Relaxed crystal structures

TbCo2B2 (I4/mmm), relaxed in r2SCAN:
{"group": "I4/mmm", "cell": {"a": 3.534, "c": 9.435}, "sites": [["Tb", "2a", 0, 0, 0], ["Co", "4d", 0, 0.5, 0.25], ["B", "4e", 0, 0, 0.3446]]}

TbFe2B2 (I4/mmm), relaxed in PBEsol:
{"group": "I4/mmm", "cell": {"a": 3.57, "c": 9.335}, "sites": [["Tb", "2a", 0, 0, 0], ["Fe", "4d", 0, 0.5, 0.25], ["B", "4e", 0, 0, 0.3422]]}

TbCo2Si2 (I4/mmm), relaxed in r2SCAN:
{"group": "I4/mmm", "cell": {"a": 3.857, "c": 9.721}, "sites": [["Tb", "2a", 0, 0, 0], ["Co", "4d", 0, 0.5, 0.25], ["Si", "4e", 0, 0, 0.3703]]}

TbH4 (I4/mmm), relaxed in r2SCAN:
{"group": "I4/mmm", "cell": {"a": 3.622, "c": 5.827}, "sites": [["Tb", "2a", 0, 0, 0], ["H", "4d", 0, 0.5, 0.25], ["H", "4e", 0, 0, 0.4217]]}

TbFe2C2 (I4/mmm), relaxed in r2SCAN:
{"group": "I4/mmm", "cell": {"a": 3.43, "c": 9.521}, "sites": [["Tb", "2a", 0, 0, 0], ["Fe", "4d", 0, 0.5, 0.25], ["C", "4e", 0, 0, 0.3392]]}

Li2TbO2 (I4/mmm), relaxed in r2SCAN:
{"group": "I4/mmm", "cell": {"a": 3.057, "c": 10.372}, "sites": [["Tb", "2a", 0, 0, 0], ["Li", "4d", 0, 0.5, 0.25], ["O", "4e", 0, 0, 0.362]]}

Li2TbN2 (I4/mmm), relaxed in r2SCAN:
{"group": "I4/mmm", "cell": {"a": 3.229, "c": 9.912}, "sites": [["Tb", "2a", 0, 0, 0], ["Li", "4d", 0, 0.5, 0.25], ["N", "4e", 0, 0, 0.3757]]}
